Relaxed structures from a DFT study of HfCl4 adsorbed on hydroxylated β-Ga2O3(010), with 5.8 terminal OH and 5.8 bridging OH per nm²

They can include metastable forms and reference structures, such as a clean host or a free molecule. Learned potentials proposed many of the starting structures, and made any amorphous part.

A slab (Cl4Ga48H32HfO88), relaxed in r2SCAN+rVV10 with the first 64 atoms held:
173
Lattice="11.595 0 0 -2.9132 11.8541 0 0 0 33" pbc="T T F"
H 0.086 2.013 5
H 5.877 2.017 5.003
H 3.481 5.823 5.08
H 9.279 5.826 5.08
H 0.776 6.104 5.14
H 6.575 6.106 5.142
H 3.143 9.469 5.338
H 8.938 9.467 5.337
O 2.661 6.245 5.365
O 8.458 6.245 5.366
O -0.102 5.953 5.536
O 5.697 5.956 5.538
O 2.764 10.25 5.752
O 8.56 10.249 5.751
O -0.211 1.915 5.909
O 5.583 1.913 5.912
H -0.789 7.461 6.334
H 5.008 7.463 6.335
H 4.661 0.448 6.402
H 10.461 0.448 6.402
H -1.98 11.414 6.382
H 3.818 11.414 6.382
H 4.384 3.201 6.571
H 10.173 3.206 6.567
Ga 0.117 4.928 7.009
Ga 5.914 4.929 7.009
Ga 2.827 6.977 6.999
Ga 8.624 6.977 7
O 1.466 0.061 7.066
O 7.263 0.061 7.067
O -1.32 7.886 7.054
O 4.476 7.888 7.054
O 1.3 11.826 7.138
O 7.098 11.827 7.137
O 1.547 3.789 7.156
O 7.344 3.789 7.156
O 4.306 3.982 7.152
O 10.102 3.982 7.155
O 1.374 8.075 7.207
O 7.172 8.075 7.207
Ga 1.709 9.922 7.244
Ga 7.506 9.922 7.244
Ga 1.116 1.959 7.26
Ga 6.912 1.959 7.261
Ga 2.921 4.041 8.534
Ga 8.717 4.042 8.535
Ga 4.236 1.048 8.644
Ga 10.034 1.049 8.644
O 2.686 2.036 8.598
O 8.483 2.036 8.598
O 0.06 5.902 8.586
O 5.857 5.903 8.587
O 2.857 5.961 8.554
O 8.654 5.961 8.554
Ga -0.029 7.827 8.558
Ga 5.768 7.827 8.558
O 0.17 9.835 8.603
O 5.967 9.835 8.604
Ga -1.381 10.825 8.586
Ga 4.416 10.825 8.587
O 2.834 9.941 8.747
O 8.632 9.941 8.747
O 0.025 1.931 8.768
O 5.823 1.93 8.769
O 9.947 3.976 10.049
O -1.29 7.887 10.043
O 4.511 7.876 10.045
O 1.541 3.849 10.138
O 7.341 3.848 10.131
O 4.149 3.984 10.052
Ga -0.036 4.838 10.069
Ga 5.763 4.845 10.081
Ga 2.899 7.003 10.073
Ga 8.702 7.002 10.074
O 1.329 8.015 10.137
O 7.132 8.009 10.142
O 4.398 11.816 10.15
O 4.272 0.046 10.186
O 10.076 0.045 10.188
Ga 1.329 1.877 10.222
Ga 7.129 1.873 10.212
Ga 1.544 9.989 10.206
Ga 7.346 9.987 10.214
O -1.404 11.821 10.151
Ga 8.782 4.049 11.566
Ga 2.988 4.056 11.576
O 0.04 5.901 11.569
O 5.854 5.884 11.596
O 2.811 5.973 11.595
O 8.629 5.965 11.595
Ga -0.127 7.818 11.574
Ga 5.684 7.8 11.574
O 5.899 9.794 11.646
Ga 4.351 1.065 11.722
Ga 10.156 1.055 11.732
O 5.97 1.92 11.738
O 8.577 2.048 11.651
O 2.777 2.06 11.657
O 0.085 9.815 11.651
O 2.697 9.947 11.737
Ga -1.483 10.824 11.704
Ga 4.322 10.79 11.683
O 0.172 1.921 11.752
O 8.506 9.947 11.75
O 4.271 3.997 13.016
O 10.092 3.987 13.009
O -1.416 7.86 13.031
O 4.409 7.858 13.017
O 7.453 3.913 13.146
Ga 0.076 4.892 13.088
Ga 5.867 4.863 13.128
Ga 2.807 7 13.129
Ga 8.606 6.953 13.146
O 1.226 7.955 13.141
Ga 7.238 1.887 13.217
O 1.624 3.902 13.179
O 7.058 7.945 13.177
Ga 7.253 9.945 13.239
Ga 1.418 9.964 13.221
O -1.429 11.844 13.249
O 4.371 11.804 13.233
O 4.282 0.047 13.268
O 10.074 0.028 13.266
Ga 1.429 1.915 13.255
Ga 8.988 3.993 14.517
Ga -0.301 7.853 14.545
O 5.877 2.052 14.61
O 8.584 2.148 14.612
O 2.804 2.174 14.637
Ga 3.201 4.035 14.565
O 2.823 5.933 14.639
O 5.887 5.924 14.64
O 0.091 5.956 14.599
Ga 5.503 7.824 14.556
O 0.055 9.701 14.611
O 5.874 9.688 14.603
O 2.78 9.803 14.62
O 0.069 1.942 14.733
O 8.653 5.882 14.681
Ga 4.381 10.727 14.725
Ga 10.029 1.039 14.804
Ga 4.286 1.113 14.77
O 8.573 9.927 14.756
Ga -1.375 10.829 14.795
H -0.085 2.777 15.228
H -0.341 5.479 15.342
H 5.384 5.456 15.369
H 3.325 6.407 15.366
H 9.158 6.386 15.382
H 6.28 2.198 15.494
H 2.397 9.671 15.514
H 8.023 10.239 15.502
O 10.323 3.998 15.857
O 4.285 4.332 16.008
O -1.354 7.501 16.023
O 4.419 7.532 16
H 1.48 0.798 16.243
O 4.339 11.605 16.328
O -1.125 11.742 16.337
O 7.023 11.828 16.282
O 4.414 0.265 16.388
H 3.478 0.01 16.621
H 4.586 3.627 16.594
H -1.573 8.223 16.616
H 4.145 8.235 16.601
H 5.284 11.741 16.589
H 10.028 4.013 16.772
H 10.383 0.319 17.062
Cl 6.402 2.428 17.615
Cl 2.406 9.488 17.692
Hf 5.865 0.025 17.994
Cl 4.823 11.542 19.393
Cl 4.159 0.425 19.552

A slab (Cl4Ga48H32HfO88), relaxed in r2SCAN+rVV10 with the first 64 atoms held:
173
Lattice="11.595 0 0 -2.9132 11.8541 0 0 0 33" pbc="T T F"
H 0.086 2.013 5
H 5.877 2.017 5.003
H 3.481 5.823 5.08
H 9.279 5.826 5.08
H 0.776 6.104 5.14
H 6.575 6.106 5.142
H 3.143 9.469 5.338
H 8.938 9.467 5.337
O 2.661 6.245 5.365
O 8.458 6.245 5.366
O -0.102 5.953 5.536
O 5.697 5.956 5.538
O 2.764 10.25 5.752
O 8.56 10.249 5.751
O -0.211 1.915 5.909
O 5.583 1.913 5.912
H -0.789 7.461 6.334
H 5.008 7.463 6.335
H 4.661 0.448 6.402
H 10.461 0.448 6.402
H -1.98 11.414 6.382
H 3.818 11.414 6.382
H 4.384 3.201 6.571
H 10.173 3.206 6.567
Ga 0.117 4.928 7.009
Ga 5.914 4.929 7.009
Ga 2.827 6.977 6.999
Ga 8.624 6.977 7
O 1.466 0.061 7.066
O 7.263 0.061 7.067
O -1.32 7.886 7.054
O 4.476 7.888 7.054
O 1.3 11.826 7.138
O 7.098 11.827 7.137
O 1.547 3.789 7.156
O 7.344 3.789 7.156
O 4.306 3.982 7.152
O 10.102 3.982 7.155
O 1.374 8.075 7.207
O 7.172 8.075 7.207
Ga 1.709 9.922 7.244
Ga 7.506 9.922 7.244
Ga 1.116 1.959 7.26
Ga 6.912 1.959 7.261
Ga 2.921 4.041 8.534
Ga 8.717 4.042 8.535
Ga 4.236 1.048 8.644
Ga 10.034 1.049 8.644
O 2.686 2.036 8.598
O 8.483 2.036 8.598
O 0.06 5.902 8.586
O 5.857 5.903 8.587
O 2.857 5.961 8.554
O 8.654 5.961 8.554
Ga -0.029 7.827 8.558
Ga 5.768 7.827 8.558
O 0.17 9.835 8.603
O 5.967 9.835 8.604
Ga -1.381 10.825 8.586
Ga 4.416 10.825 8.587
O 2.834 9.941 8.747
O 8.632 9.941 8.747
O 0.025 1.931 8.768
O 5.823 1.93 8.769
O 4.151 3.972 10.044
O 4.516 7.881 10.044
O 1.537 3.853 10.125
O 7.345 3.855 10.129
O 9.947 3.994 10.056
Ga 5.76 4.837 10.07
Ga -0.033 4.852 10.078
Ga 2.902 7.019 10.056
Ga 8.7 6.987 10.097
O -1.288 7.871 10.062
O 1.329 8.015 10.139
O 7.132 8 10.14
O 4.271 0.047 10.186
O 10.077 0.042 10.185
Ga 1.325 1.873 10.213
Ga 7.129 1.869 10.214
Ga 1.546 9.989 10.211
Ga 7.351 9.981 10.211
O -1.408 11.817 10.15
O 4.401 11.812 10.156
O 2.763 2.064 11.636
O 8.573 2.062 11.646
Ga 2.974 4.05 11.55
Ga 8.774 4.058 11.56
O 0.046 5.902 11.591
O 5.855 5.879 11.582
O 2.818 5.965 11.562
O 8.639 5.979 11.645
Ga -0.131 7.82 11.598
Ga 5.695 7.797 11.573
O 0.094 9.799 11.647
O 5.904 9.79 11.644
Ga 4.348 1.081 11.718
Ga 10.143 1.059 11.725
O 0.152 1.943 11.736
O 5.968 1.932 11.731
O 2.71 9.947 11.742
O 8.513 9.911 11.739
Ga -1.481 10.801 11.694
Ga 4.333 10.797 11.704
O 4.249 4.009 13.007
O 10.063 3.993 13.031
O 4.424 7.843 13.013
O 1.61 3.913 13.147
Ga 0.05 4.879 13.104
Ga 5.848 4.868 13.107
Ga 2.836 6.973 13.089
O -1.35 7.821 13.136
O 1.28 7.965 13.149
O 10.08 0.029 13.245
Ga 1.401 1.89 13.219
Ga 7.223 1.871 13.23
O 7.411 3.887 13.152
Ga 8.638 6.961 13.227
O 7.06 7.924 13.193
Ga 7.233 9.948 13.221
Ga 1.456 10.012 13.223
O -1.433 11.825 13.224
O 4.388 11.82 13.243
O 4.288 0.077 13.251
Ga 3.126 4.01 14.503
Ga 8.904 3.978 14.485
O 5.847 1.997 14.62
O 8.63 2.144 14.607
O 2.757 2.154 14.588
O 0.02 5.914 14.646
O 2.791 5.929 14.644
O 5.825 5.912 14.636
Ga 5.529 7.843 14.574
Ga -0.097 7.877 14.58
O 5.838 9.7 14.577
O 0.052 9.755 14.562
O 0.083 1.991 14.726
O 8.603 5.881 14.746
O 2.75 9.949 14.736
O 8.547 9.87 14.688
Ga 10.061 1.013 14.818
Ga 4.222 1.086 14.816
Ga -1.425 10.806 14.778
Ga 4.416 10.828 14.815
H -0.484 5.435 15.34
H 3.46 6.488 15.254
H 0.652 1.637 15.442
H 6.075 2.554 15.381
H 5.355 5.412 15.353
H 8.013 10.126 15.466
H 2.208 10.349 15.456
H 1.779 6.842 15.819
O 4.309 4.079 15.92
O 4.191 7.555 15.856
H 3.578 8.296 15.945
O 9.969 4.394 16.094
O 1.384 7.707 16.067
O 4.417 0.043 16.277
O 10.244 0.032 16.319
O -1.414 11.846 16.263
O 4.584 11.618 16.415
Cl -1.443 7.947 16.56
H 6.665 0.124 16.743
H 10.204 3.701 16.722
H 6.449 11.749 16.711
H 0.642 11.779 16.705
H 3.977 4.183 16.815
Hf 8.546 5.948 16.793
H -2.244 11.726 16.75
H 0.929 7.597 16.913
Cl 7.103 4.037 17.007
Cl 6.917 7.668 17.077
Cl 9.555 5.664 18.924

A slab (Cl4Ga48H32HfO88), relaxed in r2SCAN+rVV10 with the first 64 atoms held:
173
Lattice="11.595 0 0 -2.9132 11.8541 0 0 0 33" pbc="T T F"
H 0.086 2.013 5
H 5.877 2.017 5.003
H 3.481 5.823 5.08
H 9.279 5.826 5.08
H 0.776 6.104 5.14
H 6.575 6.106 5.142
H 3.143 9.469 5.338
H 8.938 9.467 5.337
O 2.661 6.245 5.365
O 8.458 6.245 5.366
O -0.102 5.953 5.536
O 5.697 5.956 5.538
O 2.764 10.25 5.752
O 8.56 10.249 5.751
O -0.211 1.915 5.909
O 5.583 1.913 5.912
H -0.789 7.461 6.334
H 5.008 7.463 6.335
H 4.661 0.448 6.402
H 10.461 0.448 6.402
H -1.98 11.414 6.382
H 3.818 11.414 6.382
H 4.384 3.201 6.571
H 10.173 3.206 6.567
Ga 0.117 4.928 7.009
Ga 5.914 4.929 7.009
Ga 2.827 6.977 6.999
Ga 8.624 6.977 7
O 1.466 0.061 7.066
O 7.263 0.061 7.067
O -1.32 7.886 7.054
O 4.476 7.888 7.054
O 1.3 11.826 7.138
O 7.098 11.827 7.137
O 1.547 3.789 7.156
O 7.344 3.789 7.156
O 4.306 3.982 7.152
O 10.102 3.982 7.155
O 1.374 8.075 7.207
O 7.172 8.075 7.207
Ga 1.709 9.922 7.244
Ga 7.506 9.922 7.244
Ga 1.116 1.959 7.26
Ga 6.912 1.959 7.261
Ga 2.921 4.041 8.534
Ga 8.717 4.042 8.535
Ga 4.236 1.048 8.644
Ga 10.034 1.049 8.644
O 2.686 2.036 8.598
O 8.483 2.036 8.598
O 0.06 5.902 8.586
O 5.857 5.903 8.587
O 2.857 5.961 8.554
O 8.654 5.961 8.554
Ga -0.029 7.827 8.558
Ga 5.768 7.827 8.558
O 0.17 9.835 8.603
O 5.967 9.835 8.604
Ga -1.381 10.825 8.586
Ga 4.416 10.825 8.587
O 2.834 9.941 8.747
O 8.632 9.941 8.747
O 0.025 1.931 8.768
O 5.823 1.93 8.769
O -1.292 7.872 10.041
O 4.514 7.879 10.044
O 1.541 3.858 10.133
O 7.335 3.854 10.13
O 4.14 3.988 10.071
O 9.944 3.992 10.057
Ga -0.033 4.845 10.083
Ga 5.753 4.844 10.081
Ga 2.906 7.01 10.059
Ga 8.694 6.998 10.071
O 1.329 8.008 10.131
O 7.129 8.008 10.138
O 4.274 0.049 10.186
O 10.072 0.046 10.187
Ga 1.326 1.882 10.216
Ga 7.124 1.872 10.221
Ga 1.547 9.994 10.206
Ga 7.349 9.991 10.213
O -1.404 11.82 10.15
O 4.397 11.816 10.157
Ga -0.114 7.809 11.548
O 2.766 2.075 11.643
Ga 8.757 4.049 11.556
Ga 2.975 4.062 11.608
O 0.036 5.89 11.609
O 5.841 5.888 11.596
O 2.803 5.98 11.577
O 8.608 5.967 11.597
Ga 5.692 7.809 11.568
O 0.097 9.789 11.628
O 5.899 9.798 11.647
Ga 4.341 1.084 11.719
Ga 10.144 1.068 11.726
O 0.155 1.945 11.731
O 5.957 1.94 11.734
O 8.568 2.069 11.66
O 2.723 9.921 11.725
O 8.514 9.919 11.739
Ga -1.472 10.799 11.692
Ga 4.33 10.806 11.708
O 10.033 4.048 13.041
O -1.381 7.811 13.032
O 4.41 7.854 13.017
O 4.192 4.083 13.104
Ga 0.04 4.868 13.135
Ga 5.815 4.889 13.135
Ga 2.833 6.98 13.104
Ga 8.602 6.978 13.131
O 4.295 0.038 13.221
O 10.072 0.029 13.244
Ga 1.42 1.891 13.224
O 1.6 3.923 13.177
O 7.377 3.886 13.179
O 1.265 7.964 13.153
O 7.056 7.954 13.168
Ga 1.478 9.995 13.209
Ga 7.248 9.957 13.232
O -1.438 11.825 13.221
Ga 7.174 1.875 13.262
O 4.363 11.817 13.258
Ga 8.898 3.95 14.498
Ga -0.215 7.947 14.47
O 0.053 9.77 14.535
O 0.024 1.993 14.596
O 2.805 2.102 14.551
O 8.582 2.125 14.622
O 8.697 5.856 14.625
O 5.94 5.98 14.645
Ga 5.484 7.863 14.559
O 5.852 9.697 14.595
O 5.816 1.97 14.653
Ga 3.069 3.978 14.692
O 0.155 5.953 14.742
O 2.742 5.973 14.679
O 2.754 9.892 14.721
O 8.564 9.88 14.726
Ga 4.225 1 14.812
Ga 10.039 1.017 14.812
Ga 4.4 10.803 14.821
Ga -1.41 10.854 14.793
H 1.153 5.935 14.916
H 5.689 2.783 15.188
H 0.385 2.436 15.39
H 5.446 5.485 15.353
H 3.274 6.503 15.377
H 8.379 6.198 15.489
H 2.217 10.287 15.453
H 8.032 10.252 15.466
O 4.581 4.071 15.832
O 4.355 7.494 15.978
O -1.21 7.616 16.008
O 9.983 4.058 16.082
O 10.276 0.027 16.296
O 1.552 11.803 16.256
O -1.238 11.553 16.43
O 4.598 11.569 16.427
Cl 1.431 3.921 16.546
H 3.969 8.218 16.48
H -1.593 8.335 16.521
H 6.687 0.103 16.748
H 0.698 11.661 16.699
H 6.492 11.72 16.705
H 0.842 0.038 16.781
H 9.764 3.407 16.761
H 4.347 4.094 16.766
Hf -0.661 5.761 16.975
Cl 1.276 7.174 17.434
Cl 8.599 6.292 17.676
Cl -0.513 4.718 19.075

A slab (Ga48H32O88), relaxed in r2SCAN+rVV10 with the first 64 atoms held:
168
Lattice="11.595 0 0 -2.9132 11.8541 0 0 0 29" pbc="T T F"
H 0.086 2.013 5
H 5.877 2.017 5.003
H 3.481 5.823 5.08
H 9.279 5.826 5.08
H 0.776 6.104 5.14
H 6.575 6.106 5.142
H 3.143 9.469 5.338
H 8.938 9.467 5.337
O 2.661 6.245 5.365
O 8.458 6.245 5.366
O -0.102 5.953 5.536
O 5.697 5.956 5.538
O 2.764 10.25 5.752
O 8.56 10.249 5.751
O -0.211 1.915 5.909
O 5.583 1.913 5.912
H -0.789 7.461 6.334
H 5.008 7.463 6.335
H 4.661 0.448 6.402
H 10.461 0.448 6.402
H -1.98 11.414 6.382
H 3.818 11.414 6.382
H 4.384 3.201 6.571
H 10.173 3.206 6.567
Ga 0.117 4.928 7.009
Ga 5.914 4.929 7.009
Ga 2.827 6.977 6.999
Ga 8.624 6.977 7
O 1.466 0.061 7.066
O 7.263 0.061 7.067
O -1.32 7.886 7.054
O 4.476 7.888 7.054
O 1.3 11.826 7.138
O 7.098 11.827 7.137
O 1.547 3.789 7.156
O 7.344 3.789 7.156
O 4.306 3.982 7.152
O 10.102 3.982 7.155
O 1.374 8.075 7.207
O 7.172 8.075 7.207
Ga 1.709 9.922 7.244
Ga 7.506 9.922 7.244
Ga 1.116 1.959 7.26
Ga 6.912 1.959 7.261
Ga 2.921 4.041 8.534
Ga 8.717 4.042 8.535
Ga 4.236 1.048 8.644
Ga 10.034 1.049 8.644
O 2.686 2.036 8.598
O 8.483 2.036 8.598
O 0.06 5.902 8.586
O 5.857 5.903 8.587
O 2.857 5.961 8.554
O 8.654 5.961 8.554
Ga -0.029 7.827 8.558
Ga 5.768 7.827 8.558
O 0.17 9.835 8.603
O 5.967 9.835 8.604
Ga -1.381 10.825 8.586
Ga 4.416 10.825 8.587
O 2.834 9.941 8.747
O 8.632 9.941 8.747
O 0.025 1.931 8.768
O 5.823 1.93 8.769
O 9.95 3.983 10.046
O -1.292 7.882 10.039
O 4.507 7.875 10.043
O 7.339 3.848 10.133
O 1.544 3.852 10.136
O 4.152 3.983 10.051
Ga -0.033 4.842 10.071
Ga 5.764 4.845 10.08
Ga 2.898 7.001 10.074
Ga 8.698 7.002 10.072
O 1.331 8.014 10.141
O 7.128 8.009 10.139
O 4.276 0.047 10.185
O 10.074 0.046 10.188
Ga 1.326 1.876 10.217
Ga 7.127 1.871 10.222
Ga 1.548 9.99 10.216
Ga 7.347 9.988 10.211
O -1.402 11.82 10.151
O 4.394 11.816 10.151
Ga 2.996 4.048 11.573
Ga 8.783 4.043 11.559
O 0.057 5.91 11.57
O 5.842 5.891 11.595
O 2.818 5.964 11.597
O 8.612 5.959 11.59
Ga -0.128 7.827 11.567
Ga 5.674 7.807 11.57
O 5.896 9.793 11.643
Ga 4.352 1.065 11.723
Ga 10.152 1.061 11.732
O 0.168 1.933 11.74
O 2.775 2.063 11.655
O 8.577 2.06 11.652
O 0.089 9.805 11.65
O 2.704 9.937 11.749
O 8.508 9.936 11.745
Ga -1.479 10.815 11.7
Ga 4.321 10.796 11.693
O 5.965 1.931 11.753
O 4.295 3.975 13.018
O 10.093 4.015 12.997
O -1.42 7.847 13.016
O 4.381 7.867 13.014
Ga 0.088 4.898 13.087
Ga 5.87 4.883 13.129
Ga 2.798 6.976 13.133
Ga 8.593 6.954 13.135
O 4.261 0.038 13.241
Ga 1.43 1.917 13.24
Ga 7.215 1.888 13.249
O 1.641 3.908 13.178
O 7.433 3.902 13.171
O 7.038 7.94 13.167
O 1.243 7.969 13.175
Ga 7.238 9.944 13.225
O -1.443 11.848 13.239
O 4.391 11.819 13.22
O 10.085 0.023 13.257
Ga 1.451 9.967 13.252
Ga 8.995 3.998 14.504
Ga 5.475 7.842 14.542
Ga -0.313 7.856 14.532
O 2.816 2.153 14.645
O 8.614 2.159 14.605
Ga 3.218 4.008 14.554
O 2.836 5.903 14.648
O 5.872 5.948 14.647
O 0.1 5.964 14.604
O 0.016 9.705 14.6
O 5.851 9.691 14.601
O 0.058 1.997 14.665
O 8.642 5.886 14.673
O 8.554 9.869 14.743
Ga 4.261 1.022 14.813
Ga 10.047 1.032 14.805
O 5.926 1.899 14.781
O 2.743 9.955 14.773
Ga -1.417 10.829 14.778
Ga 4.416 10.817 14.785
H -0.09 2.823 15.174
H -0.347 5.475 15.334
H 5.37 5.456 15.36
H 3.339 6.402 15.357
H 9.179 6.393 15.354
H 6.474 1.462 15.485
H 7.99 10.249 15.452
H 2.215 10.414 15.484
O 10.337 4.041 15.844
O 4.331 4.274 16.005
O -1.377 7.505 16.015
O 4.373 7.566 16.001
H 1.529 0.862 16.113
O 7.32 0.043 16.224
O 10.148 0.013 16.301
H 4.792 3.488 16.311
H 3.926 8.349 16.335
O -1.431 11.774 16.33
O 1.425 11.796 16.253
H -1.808 8.27 16.405
H 8.194 0.07 16.642
H 0.531 11.642 16.599
H 11.028 0.115 16.697
H 10.06 4 16.763
